Relaxed structures: Fd-3m LaPt2(111) on Fm-3m KBr(100)

5 cells of LaPt2(111) on 6 of KBr(100), with [1-21] along [011]; the film is strained by +0.7% and −3.1% in the plane and +1.3% along its normal. The learned potential PET-MAD placed the film on the substrate, for up to three pairs of terminations. DFT then relaxed up to 6 Å on each side of the interface, with the rest of the substrate held and the rest of the film rigid, and the same atoms of each slab alone.

The interface (36 Br, 36 K, 30 La and 60 Pt atoms), relaxed in r2SCAN+rVV10:
162
Lattice="-9.2563 0 0 -4.6282 -13.8845 0 0 0 46.08" pbc="T T F"
K -11.569 -11.571 7.047
K -6.941 -11.571 7.047
Br -9.256 -9.258 7.03
Br -4.628 -9.258 7.03
K -11.569 -6.943 7.047
K -6.941 -6.943 7.047
Br -9.256 -4.63 7.03
Br -4.628 -4.63 7.03
K -6.941 -2.315 7.047
K -2.313 -2.315 7.047
Br -4.628 -0.002 7.03
Br 0 -0.002 7.03
K -13.873 -13.876 10.301
K -9.245 -13.876 10.301
Br -11.575 -11.572 10.312
Br -6.947 -11.572 10.312
K -9.245 -9.248 10.301
K -4.617 -9.248 10.301
Br -6.947 -6.943 10.312
Br -2.319 -6.943 10.312
K -9.245 -4.62 10.301
K -4.617 -4.62 10.301
Br -6.947 -2.315 10.312
Br -2.319 -2.315 10.312
K -11.57 -11.57 13.582
K -6.942 -11.57 13.582
Br -9.256 -9.256 13.582
Br -4.628 -9.256 13.582
K -6.942 -6.942 13.582
K -2.314 -6.942 13.582
Br -9.256 -4.628 13.582
Br -4.628 -4.628 13.582
K -6.942 -2.314 13.582
K -2.314 -2.314 13.582
Br -4.628 0 13.582
Br 0 0 13.582
Br -11.57 -11.57 16.854
Br -6.942 -11.57 16.854
K -9.256 -9.256 16.854
K -4.628 -9.256 16.854
Br -6.942 -6.942 16.854
Br -2.314 -6.942 16.854
K -9.256 -4.628 16.854
K -4.628 -4.628 16.854
Br -6.942 -2.314 16.854
Br -2.314 -2.314 16.854
K -4.628 0 16.854
K 0 0 16.854
Br -9.244 -13.853 20.08
K -11.596 -11.565 20.056
Br -9.225 -9.258 20.069
K -2.339 -6.949 20.056
Br -9.244 -4.661 20.078
K -6.932 -2.326 20.12
K -2.305 -2.304 20.121
K -6.887 -11.561 20.229
K -6.887 -6.953 20.229
Br -4.618 -4.616 20.185
Br -9.246 -0.015 20.183
Br -4.619 -9.257 20.266
K -9.434 -9.259 23.227
K -9.304 -13.802 23.278
Br -11.621 -11.662 23.262
Br -2.361 -6.854 23.263
K -9.304 -4.711 23.275
Br -6.959 -2.573 23.406
Br -2.332 -2.059 23.408
K -4.47 -4.511 23.544
K -9.098 -0.12 23.54
Br -6.889 -11.359 23.914
K -4.362 -9.255 23.903
Br -6.893 -7.153 23.917
Pt -5.63 -12.181 26.164
Pt -5.624 -6.351 26.164
Pt -10.156 -3.857 26.249
Pt -5.532 -0.787 26.249
Pt -10.239 -9.269 26.272
La -11.684 -12.001 26.491
La -2.427 -6.509 26.494
La -7.168 -3.527 26.534
La -2.54 -1.098 26.534
La -7.31 -9.258 26.569
Pt -4.827 -13.41 28.346
Pt -4.83 -5.107 28.345
Pt -4.876 -10.638 28.357
Pt -4.871 -7.875 28.36
Pt -9.483 -2.31 28.442
Pt -4.856 -2.323 28.445
Pt -9.496 -13.419 28.495
Pt -7.16 -12.048 28.491
Pt -9.482 -10.651 28.494
Pt -11.81 -9.258 28.475
Pt -9.478 -7.87 28.488
Pt -7.16 -6.47 28.49
Pt -9.499 -5.101 28.498
Pt -2.539 -3.683 28.472
Pt -7.166 -0.949 28.476
La -11.854 -12.028 30.036
La -2.595 -6.495 30.038
La -7.19 -9.261 30.063
La -7.198 -3.702 30.052
La -2.565 -0.937 30.05
Pt -8.77 -12.052 30.699
Pt -4.17 -9.26 30.658
Pt -8.771 -6.47 30.699
Pt -4.169 -3.772 30.667
Pt -8.798 -0.862 30.667
La -5.701 -12.033 31.223
La -5.701 -6.488 31.221
La -10.324 -9.262 31.262
La -10.331 -3.702 31.254
La -5.701 -0.936 31.255
Pt -12.646 -13.421 32.943
Pt -8.007 -13.421 32.941
Pt -10.328 -12.044 32.939
Pt -12.635 -10.645 32.941
Pt -8.018 -10.644 32.943
Pt -5.699 -9.267 32.939
Pt -8.007 -7.868 32.941
Pt -3.389 -7.868 32.943
Pt -10.328 -6.49 32.939
Pt -8.018 -5.091 32.943
Pt -3.379 -5.091 32.941
Pt -5.699 -3.713 32.939
Pt -8.007 -2.314 32.941
Pt -3.389 -2.314 32.943
Pt -1.071 -0.936 32.939
La -5.705 -12.032 34.633
La -10.333 -9.255 34.633
La -5.705 -6.478 34.633
La -10.333 -3.701 34.633
La -5.705 -0.924 34.633
Pt -11.894 -12.035 35.209
Pt -7.266 -9.258 35.209
Pt -2.637 -6.481 35.209
Pt -7.266 -3.704 35.209
Pt -2.637 -0.928 35.209
La -8.83 -12.031 35.733
La -4.202 -9.255 35.733
La -8.83 -6.478 35.733
La -4.202 -3.701 35.733
La -8.83 -0.924 35.733
Pt -11.124 -13.43 37.497
Pt -6.517 -13.408 37.502
Pt -4.207 -12.049 37.514
Pt -6.496 -10.653 37.497
Pt -11.145 -10.631 37.502
Pt -8.835 -9.272 37.514
Pt -11.124 -7.876 37.497
Pt -6.517 -7.854 37.502
Pt -4.207 -6.496 37.514
Pt -6.496 -5.1 37.497
Pt -1.888 -5.078 37.502
Pt -8.835 -3.719 37.514
Pt -6.517 -2.301 37.502
Pt -1.868 -2.323 37.497
Pt -4.207 -0.942 37.514
La -8.816 -12.025 39.029
La -4.187 -9.248 39.029
La -8.816 -6.471 39.029
La -4.187 -3.694 39.029
La -8.816 -0.917 39.029

The strained slab of Fd-3m LaPt2(111) alone (30 La and 60 Pt atoms), relaxed in r2SCAN+rVV10:
90
Lattice="-9.2563 0 0 -4.6282 -13.8845 0 0 0 25.92" pbc="T T F"
Pt -5.655 -12.09 6.564
Pt -10.186 -9.431 6.566
Pt -5.584 -6.338 6.564
Pt -10.295 -3.672 6.563
Pt -5.624 -0.943 6.575
La -7.282 -9.492 6.839
La -2.682 -6.232 6.839
La -2.559 -0.923 6.846
La -11.785 -12.078 6.854
La -7.159 -3.631 6.853
Pt -9.514 -13.434 8.806
Pt -4.896 -13.425 8.799
Pt -7.198 -12.043 8.817
Pt -9.536 -10.653 8.843
Pt -4.879 -10.657 8.776
Pt -11.828 -9.247 8.773
Pt -9.524 -7.875 8.756
Pt -4.905 -7.867 8.764
Pt -7.202 -6.476 8.779
Pt -9.518 -5.087 8.779
Pt -4.897 -5.092 8.831
Pt -2.57 -3.68 8.822
Pt -9.511 -2.322 8.792
Pt -4.896 -2.31 8.816
Pt -7.2 -0.92 8.812
La -11.853 -12.04 10.382
La -7.205 -9.24 10.355
La -2.573 -6.51 10.353
La -7.226 -3.713 10.382
La -2.585 -0.931 10.395
Pt -8.768 -12.037 11.032
Pt -4.14 -9.258 11.006
Pt -8.771 -6.492 11.007
Pt -4.143 -3.712 11.033
Pt -8.781 -0.931 11.025
La -5.705 -12.029 11.592
La -10.327 -9.265 11.589
La -5.697 -6.488 11.591
La -10.335 -3.722 11.592
La -5.708 -0.935 11.594
Pt -12.656 -13.425 13.286
Pt -8.017 -13.425 13.285
Pt -10.338 -12.047 13.282
Pt -12.645 -10.648 13.285
Pt -8.027 -10.648 13.286
Pt -5.709 -9.27 13.282
Pt -8.017 -7.871 13.285
Pt -3.399 -7.871 13.286
Pt -10.338 -6.493 13.282
Pt -8.027 -5.094 13.286
Pt -3.389 -5.094 13.285
Pt -5.709 -3.716 13.282
Pt -8.017 -2.317 13.285
Pt -3.399 -2.317 13.286
Pt -1.081 -0.94 13.282
La -5.715 -12.036 14.976
La -10.343 -9.259 14.976
La -5.715 -6.482 14.976
La -10.343 -3.705 14.976
La -5.715 -0.928 14.976
Pt -11.904 -12.039 15.552
Pt -7.276 -9.262 15.552
Pt -2.647 -6.485 15.552
Pt -7.276 -3.708 15.552
Pt -2.647 -0.931 15.552
La -8.84 -12.035 16.076
La -4.212 -9.258 16.076
La -8.84 -6.481 16.076
La -4.212 -3.705 16.076
La -8.84 -0.928 16.076
Pt -11.134 -13.434 17.84
Pt -6.527 -13.412 17.845
Pt -6.506 -10.657 17.84
Pt -11.155 -10.635 17.845
Pt -11.134 -7.88 17.84
Pt -6.527 -7.858 17.845
Pt -6.506 -5.103 17.84
Pt -1.898 -5.081 17.845
Pt -6.527 -2.304 17.845
Pt -1.878 -2.326 17.84
Pt -4.216 -12.053 17.858
Pt -8.845 -9.276 17.858
Pt -4.216 -6.499 17.858
Pt -8.845 -3.722 17.858
Pt -4.216 -0.945 17.858
La -8.825 -12.029 19.372
La -4.197 -9.252 19.372
La -8.825 -6.475 19.372
La -4.197 -3.698 19.372
La -8.825 -0.921 19.372

The interface (36 Br, 36 K, 30 La and 60 Pt atoms), relaxed in r2SCAN+rVV10:
162
Lattice="-9.2563 0 0 -4.6282 -13.8845 0 0 0 46.08" pbc="T T F"
K -11.569 -11.571 7.081
K -6.941 -11.571 7.081
Br -9.256 -9.258 7.065
Br -4.628 -9.258 7.065
K -11.569 -6.943 7.081
K -6.941 -6.943 7.081
Br -9.256 -4.63 7.065
Br -4.628 -4.63 7.065
K -6.941 -2.315 7.081
K -2.313 -2.315 7.081
Br -4.628 -0.002 7.065
Br 0 -0.002 7.065
K -13.873 -13.876 10.335
K -9.245 -13.876 10.335
Br -11.575 -11.572 10.346
Br -6.947 -11.572 10.346
K -9.245 -9.248 10.335
K -4.617 -9.248 10.335
Br -6.947 -6.943 10.346
Br -2.319 -6.943 10.346
K -9.245 -4.62 10.335
K -4.617 -4.62 10.335
Br -6.947 -2.315 10.346
Br -2.319 -2.315 10.346
K -11.57 -11.57 13.616
K -6.942 -11.57 13.616
Br -9.256 -9.256 13.616
Br -4.628 -9.256 13.616
K -6.942 -6.942 13.616
K -2.314 -6.942 13.616
Br -9.256 -4.628 13.616
Br -4.628 -4.628 13.616
K -6.942 -2.314 13.616
K -2.314 -2.314 13.616
Br -4.628 0 13.616
Br 0 0 13.616
Br -11.57 -11.57 16.889
Br -6.942 -11.57 16.889
K -9.256 -9.256 16.889
K -4.628 -9.256 16.889
Br -6.942 -6.942 16.889
Br -2.314 -6.942 16.889
K -9.256 -4.628 16.889
K -4.628 -4.628 16.889
Br -6.942 -2.314 16.889
Br -2.314 -2.314 16.889
K -4.628 0 16.889
K 0 0 16.889
K -6.946 -6.961 20.044
K -6.946 -2.305 20.049
K -11.578 -11.565 20.131
K -6.949 -11.588 20.119
Br -9.259 -9.257 20.204
Br -4.64 -9.263 20.208
K -2.326 -6.929 20.25
Br -9.236 -4.634 20.177
Br -4.664 -4.633 20.183
K -2.326 -2.34 20.238
Br -4.638 -0.005 20.211
Br -0.004 -0.011 20.206
Br -6.938 -7.005 23.199
Br -6.939 -2.253 23.208
Br -6.948 -11.703 23.324
Br -11.58 -11.443 23.345
Br -2.337 -6.785 23.549
K -9.102 -4.638 23.487
K -4.794 -4.635 23.523
Br -2.334 -2.499 23.529
K -4.702 -9.261 23.585
K -9.209 -9.218 23.56
K -9.225 -0.051 23.567
K -4.689 -0.002 23.594
La -2.276 -4.57 26.236
La -6.906 -12.733 26.298
La -11.533 -10.317 26.295
La -6.922 -7.277 26.296
La -6.921 -1.906 26.297
Pt -11.533 -12.925 27.732
Pt -9.221 -11.546 27.722
Pt -4.604 -11.519 27.728
Pt -6.906 -10.113 27.723
Pt -4.6 -8.757 27.689
Pt -9.244 -8.746 27.68
Pt -9.244 -5.981 27.686
Pt -4.592 -5.966 27.709
Pt -6.908 -4.577 27.69
Pt -9.259 -3.201 27.693
Pt -4.575 -3.219 27.703
Pt -9.229 -0.436 27.675
Pt -4.616 -0.426 27.692
Pt -11.524 -7.366 27.792
Pt -2.269 -1.782 27.785
La -6.94 -12.943 29.515
La -11.569 -10.12 29.514
La -6.948 -7.375 29.516
La -2.312 -4.592 29.497
La -6.948 -1.806 29.517
Pt -13.13 -12.934 29.987
Pt -8.501 -10.136 29.987
Pt -3.903 -7.371 29.987
Pt -8.486 -4.593 29.982
Pt -3.902 -1.812 29.986
La -5.433 -4.589 30.546
La -10.065 -12.911 30.552
La -5.437 -10.152 30.55
La -10.069 -7.358 30.555
La -0.814 -1.823 30.554
Pt -5.439 -12.926 32.263
Pt -12.385 -11.527 32.267
Pt -7.746 -11.527 32.265
Pt -10.067 -10.149 32.263
Pt -7.757 -8.75 32.267
Pt -3.118 -8.75 32.265
Pt -5.439 -7.372 32.263
Pt -7.746 -5.973 32.265
Pt -3.129 -5.973 32.267
Pt -10.067 -4.596 32.263
Pt -7.757 -3.196 32.267
Pt -3.118 -3.197 32.265
Pt -5.439 -1.819 32.263
Pt -7.746 -0.42 32.265
Pt -3.129 -0.419 32.267
La -10.075 -12.916 33.947
La -5.447 -10.14 33.947
La -10.075 -7.363 33.947
La -5.447 -4.586 33.947
La -0.819 -1.809 33.947
Pt -7.002 -12.92 34.519
Pt -11.63 -10.143 34.519
Pt -7.002 -7.366 34.519
Pt -2.373 -4.589 34.519
Pt -7.002 -1.812 34.519
La -13.2 -12.917 35.157
La -8.572 -10.14 35.157
La -3.944 -7.363 35.157
La -8.572 -4.586 35.157
La -3.944 -1.809 35.157
Pt -8.578 -12.93 36.756
Pt -10.88 -11.521 36.77
Pt -6.273 -11.52 36.772
Pt -3.95 -10.153 36.756
Pt -10.901 -8.743 36.772
Pt -6.252 -8.744 36.77
Pt -8.578 -7.376 36.756
Pt -10.88 -5.967 36.77
Pt -6.273 -5.966 36.772
Pt -3.95 -4.599 36.756
Pt -6.252 -3.19 36.77
Pt -1.645 -3.189 36.772
Pt -8.578 -1.822 36.756
Pt -6.273 -0.412 36.772
Pt -1.624 -0.413 36.77
La -13.219 -12.901 38.72
La -8.591 -10.124 38.72
La -3.963 -7.347 38.72
La -8.591 -4.57 38.72
La -3.963 -1.793 38.72
Pt -10.139 -12.9 38.997
Pt -5.511 -10.123 38.997
Pt -10.139 -7.346 38.997
Pt -5.511 -4.569 38.997
Pt -0.883 -1.793 38.997

The strained slab of Fd-3m LaPt2(111) alone (30 La and 60 Pt atoms), relaxed in r2SCAN+rVV10:
90
Lattice="-9.2563 0 0 -4.6282 -13.8845 0 0 0 25.92" pbc="T T F"
La -6.969 -12.904 6.58
La -11.598 -10.128 6.582
La -6.971 -7.351 6.579
La -2.343 -4.575 6.579
La -6.97 -1.797 6.582
Pt -11.582 -13.047 8.097
Pt -9.396 -11.479 8.104
Pt -4.544 -11.456 8.1
Pt -6.954 -10.271 8.097
Pt -9.172 -8.68 8.099
Pt -4.768 -8.702 8.104
Pt -11.582 -7.494 8.097
Pt -9.396 -5.925 8.104
Pt -4.544 -5.903 8.098
Pt -6.953 -4.716 8.099
Pt -9.173 -3.126 8.1
Pt -4.768 -3.147 8.104
Pt -2.325 -1.938 8.099
Pt -0.14 -0.37 8.102
Pt -4.544 -0.348 8.1
La -6.97 -12.91 9.859
La -11.599 -10.132 9.86
La -6.971 -7.356 9.857
La -2.342 -4.58 9.857
La -6.971 -1.801 9.859
Pt -13.149 -12.91 10.373
Pt -8.521 -10.132 10.373
Pt -3.893 -7.355 10.373
Pt -8.521 -4.579 10.373
Pt -3.893 -1.802 10.373
La -10.088 -12.911 10.938
La -5.46 -10.134 10.938
La -10.087 -7.358 10.938
La -5.459 -4.581 10.939
La -0.831 -1.804 10.939
Pt -5.46 -12.92 12.648
Pt -7.767 -11.521 12.65
Pt -10.088 -10.143 12.648
Pt -3.139 -8.744 12.65
Pt -5.46 -7.366 12.648
Pt -7.767 -5.967 12.65
Pt -10.088 -4.589 12.648
Pt -3.139 -3.19 12.65
Pt -5.46 -1.812 12.648
Pt -7.767 -0.413 12.65
Pt -12.406 -11.521 12.651
Pt -7.778 -8.744 12.651
Pt -3.15 -5.967 12.651
Pt -7.778 -3.19 12.651
Pt -3.15 -0.413 12.651
La -10.096 -12.91 14.331
La -5.468 -10.133 14.331
La -10.096 -7.356 14.331
La -5.468 -4.58 14.331
La -0.84 -1.803 14.331
Pt -7.023 -12.914 14.903
Pt -11.651 -10.137 14.903
Pt -7.023 -7.36 14.903
Pt -2.394 -4.583 14.903
Pt -7.023 -1.806 14.903
La -13.221 -12.911 15.542
La -8.593 -10.134 15.542
La -3.965 -7.357 15.542
La -8.593 -4.58 15.542
La -3.965 -1.803 15.542
Pt -8.599 -12.923 17.14
Pt -3.971 -10.147 17.14
Pt -8.599 -7.37 17.14
Pt -3.971 -4.593 17.14
Pt -8.599 -1.816 17.14
Pt -10.901 -11.514 17.155
Pt -6.294 -11.513 17.156
Pt -10.922 -8.736 17.156
Pt -6.273 -8.738 17.155
Pt -10.901 -5.961 17.155
Pt -6.294 -5.96 17.156
Pt -6.273 -3.184 17.155
Pt -1.666 -3.183 17.156
Pt -6.294 -0.406 17.156
Pt -1.645 -0.407 17.155
La -13.24 -12.895 19.105
La -8.612 -10.118 19.105
La -3.984 -7.341 19.105
La -8.612 -4.564 19.105
La -3.984 -1.787 19.105
Pt -10.161 -12.894 19.381
Pt -5.532 -10.117 19.381
Pt -10.161 -7.34 19.381
Pt -5.532 -4.563 19.381
Pt -0.904 -1.786 19.381

The interface (36 Br, 36 K, 30 La and 60 Pt atoms), relaxed in r2SCAN+rVV10:
162
Lattice="-9.2563 0 0 -4.6282 -13.8845 0 0 0 44.8" pbc="T T F"
K -11.569 -11.571 6.784
K -6.941 -11.571 6.784
Br -9.256 -9.258 6.767
Br -4.628 -9.258 6.767
K -11.569 -6.943 6.784
K -6.941 -6.943 6.784
Br -9.256 -4.63 6.767
Br -4.628 -4.63 6.767
K -6.941 -2.315 6.784
K -2.313 -2.315 6.784
Br -4.628 -0.002 6.767
Br 0 -0.002 6.767
K -13.873 -13.876 10.038
K -9.245 -13.876 10.038
Br -11.575 -11.572 10.048
Br -6.947 -11.572 10.048
K -9.245 -9.248 10.038
K -4.617 -9.248 10.038
Br -6.947 -6.943 10.048
Br -2.319 -6.943 10.048
K -9.245 -4.62 10.038
K -4.617 -4.62 10.038
Br -6.947 -2.315 10.048
Br -2.319 -2.315 10.048
K -11.57 -11.57 13.318
K -6.942 -11.57 13.318
Br -9.256 -9.256 13.318
Br -4.628 -9.256 13.318
K -6.942 -6.942 13.318
K -2.314 -6.942 13.318
Br -9.256 -4.628 13.318
Br -4.628 -4.628 13.318
K -6.942 -2.314 13.318
K -2.314 -2.314 13.318
Br -4.628 0 13.318
Br 0 0 13.318
Br -11.57 -11.57 16.591
Br -6.942 -11.57 16.591
K -9.256 -9.256 16.591
K -4.628 -9.256 16.591
Br -6.942 -6.942 16.591
Br -2.314 -6.942 16.591
K -9.256 -4.628 16.591
K -4.628 -4.628 16.591
Br -6.942 -2.314 16.591
Br -2.314 -2.314 16.591
K -4.628 0 16.591
K 0 0 16.591
K -6.976 -11.592 19.807
K -7.004 -6.944 19.77
K -6.972 -2.311 19.821
Br -4.655 -13.876 19.897
K -11.589 -11.554 19.871
Br -9.264 -9.271 19.864
Br -4.676 -9.23 19.896
Br -4.668 -4.674 19.899
Br -9.273 -4.626 19.873
K -2.338 -2.34 19.861
Br -4.657 -0.021 19.896
K -11.554 -6.956 19.998
Br -7.079 -11.727 23.039
Br -7.167 -6.939 22.994
Br -11.678 -11.243 23.124
K -4.878 -9.129 23.141
Br -2.453 -2.656 23.102
Br -7.074 -2.169 23.059
K -4.603 -13.643 23.209
K -9.194 -9.347 23.192
K -4.83 -4.834 23.156
K -9.219 -4.542 23.206
K -4.604 -0.239 23.219
Br -11.438 -7.007 23.53
La -11.915 -9.927 26.092
La -2.679 -3.769 26.112
La -7.313 -12.19 26.159
La -7.387 -6.9 26.158
La -7.33 -1.588 26.161
Pt -4.303 -12.441 26.732
Pt -8.96 -9.669 26.716
Pt -4.505 -6.875 26.735
Pt -8.98 -4.094 26.721
Pt -4.304 -1.298 26.732
La -10.646 -6.853 27.175
La -10.449 -12.607 27.416
La -1.186 -1.135 27.442
La -5.813 -9.571 27.493
La -5.823 -4.195 27.493
Pt -12.792 -13.82 29.048
Pt -8.161 -13.806 29.047
Pt -12.787 -11.038 29.02
Pt -8.194 -11.028 29.045
Pt -10.502 -9.633 28.977
Pt -3.537 -8.262 28.989
Pt -8.197 -8.243 28.991
Pt -8.207 -5.506 28.994
Pt -3.529 -5.48 28.985
Pt -10.502 -4.093 28.999
Pt -8.183 -2.718 29.037
Pt -3.542 -2.703 29.029
Pt -5.861 -12.397 29.06
Pt -5.864 -6.867 29.142
Pt -5.863 -1.336 29.051
La -10.511 -6.87 30.672
La -10.503 -12.405 30.762
La -5.87 -9.643 30.785
La -5.87 -4.096 30.786
La -1.244 -1.332 30.771
Pt -7.426 -12.42 31.321
Pt -12.039 -9.64 31.301
Pt -7.474 -6.87 31.32
Pt -2.789 -4.101 31.304
Pt -7.422 -1.319 31.32
La -4.363 -12.425 31.869
La -8.991 -9.648 31.869
La -4.363 -6.871 31.869
La -8.991 -4.094 31.869
La -4.363 -1.317 31.869
Pt -11.294 -13.81 33.569
Pt -6.655 -13.81 33.568
Pt -8.976 -12.432 33.566
Pt -11.283 -11.033 33.568
Pt -6.666 -11.033 33.569
Pt -4.348 -9.655 33.566
Pt -11.294 -8.256 33.569
Pt -6.655 -8.256 33.568
Pt -8.976 -6.878 33.566
Pt -6.666 -5.479 33.569
Pt -2.027 -5.48 33.568
Pt -4.348 -4.101 33.566
Pt -6.655 -2.703 33.568
Pt -2.038 -2.702 33.569
Pt -8.976 -1.325 33.566
La -4.367 -12.423 35.286
La -8.996 -9.646 35.286
La -4.367 -6.869 35.286
La -8.996 -4.092 35.286
La -4.367 -1.315 35.286
Pt -10.536 -12.426 35.785
Pt -5.908 -9.649 35.785
Pt -10.536 -6.872 35.785
Pt -5.908 -4.096 35.785
Pt -1.28 -1.319 35.785
La -7.496 -12.422 36.874
La -12.124 -9.645 36.874
La -7.496 -6.868 36.874
La -2.868 -4.091 36.874
La -7.496 -1.314 36.874
Pt -9.796 -13.836 38.007
Pt -5.168 -13.783 38.003
Pt -12.136 -12.422 37.983
Pt -5.168 -11.059 38.007
Pt -9.796 -11.006 38.003
Pt -7.508 -9.645 37.983
Pt -9.796 -8.282 38.007
Pt -5.168 -8.229 38.003
Pt -2.88 -6.868 37.983
Pt -9.796 -5.452 38.003
Pt -5.168 -5.505 38.007
Pt -7.508 -4.091 37.983
Pt -9.796 -2.729 38.007
Pt -5.168 -2.675 38.003
Pt -2.88 -1.315 37.983

The strained slab of Fd-3m LaPt2(111) alone (30 La and 60 Pt atoms), relaxed in r2SCAN+rVV10:
90
Lattice="-9.2563 0 0 -4.6282 -13.8845 0 0 0 25.6" pbc="T T F"
La -7.386 -12.425 6.912
La -12.014 -9.648 6.912
La -7.386 -6.871 6.912
La -2.758 -4.095 6.912
La -7.386 -1.318 6.912
Pt -4.374 -12.428 7.48
Pt -9.003 -9.651 7.48
Pt -4.374 -6.874 7.48
Pt -9.003 -4.097 7.48
Pt -4.374 -1.32 7.48
La -10.533 -12.424 8.155
La -5.904 -9.647 8.155
La -10.533 -6.87 8.155
La -5.904 -4.093 8.155
La -1.276 -1.316 8.155
Pt -12.852 -13.818 9.763
Pt -8.214 -13.807 9.758
Pt -5.909 -12.416 9.774
Pt -12.842 -11.03 9.758
Pt -8.224 -11.041 9.763
Pt -10.537 -9.639 9.774
Pt -8.214 -8.253 9.758
Pt -3.596 -8.264 9.763
Pt -5.909 -6.862 9.774
Pt -8.224 -5.487 9.763
Pt -3.586 -5.476 9.758
Pt -10.537 -4.085 9.774
Pt -8.214 -2.699 9.758
Pt -3.596 -2.71 9.763
Pt -5.909 -1.308 9.774
La -10.543 -12.421 11.51
La -5.915 -9.644 11.51
La -10.543 -6.867 11.51
La -5.915 -4.091 11.51
La -1.286 -1.314 11.51
Pt -7.468 -12.421 12.054
Pt -12.096 -9.644 12.054
Pt -7.468 -6.868 12.054
Pt -2.84 -4.091 12.054
Pt -7.468 -1.314 12.054
La -4.408 -12.422 12.614
La -9.036 -9.645 12.614
La -4.408 -6.868 12.614
La -9.036 -4.091 12.614
La -4.408 -1.315 12.614
Pt -11.339 -13.807 14.314
Pt -6.7 -13.807 14.313
Pt -9.021 -12.429 14.31
Pt -11.328 -11.03 14.313
Pt -6.711 -11.03 14.314
Pt -4.393 -9.652 14.31
Pt -11.339 -8.253 14.314
Pt -6.7 -8.254 14.313
Pt -9.021 -6.876 14.31
Pt -6.711 -5.477 14.314
Pt -2.072 -5.477 14.313
Pt -4.393 -4.099 14.31
Pt -6.7 -2.7 14.313
Pt -2.082 -2.7 14.314
Pt -9.021 -1.322 14.31
La -4.412 -12.42 16.031
La -9.041 -9.643 16.031
La -4.412 -6.866 16.031
La -9.041 -4.09 16.031
La -4.412 -1.313 16.031
Pt -10.581 -12.423 16.53
Pt -5.953 -9.646 16.53
Pt -10.581 -6.87 16.53
Pt -5.953 -4.093 16.53
Pt -1.325 -1.316 16.53
La -7.541 -12.419 17.619
La -12.169 -9.642 17.619
La -7.541 -6.865 17.619
La -2.913 -4.088 17.619
La -7.541 -1.311 17.619
Pt -5.213 -13.78 18.748
Pt -12.181 -12.419 18.728
Pt -9.841 -11.003 18.748
Pt -7.553 -9.642 18.728
Pt -5.213 -8.226 18.748
Pt -2.925 -6.866 18.728
Pt -9.841 -5.449 18.748
Pt -7.553 -4.089 18.728
Pt -5.213 -2.672 18.748
Pt -2.925 -1.312 18.728
Pt -9.841 -13.833 18.752
Pt -5.213 -11.056 18.752
Pt -9.841 -8.28 18.752
Pt -5.213 -5.503 18.752
Pt -9.841 -2.726 18.752
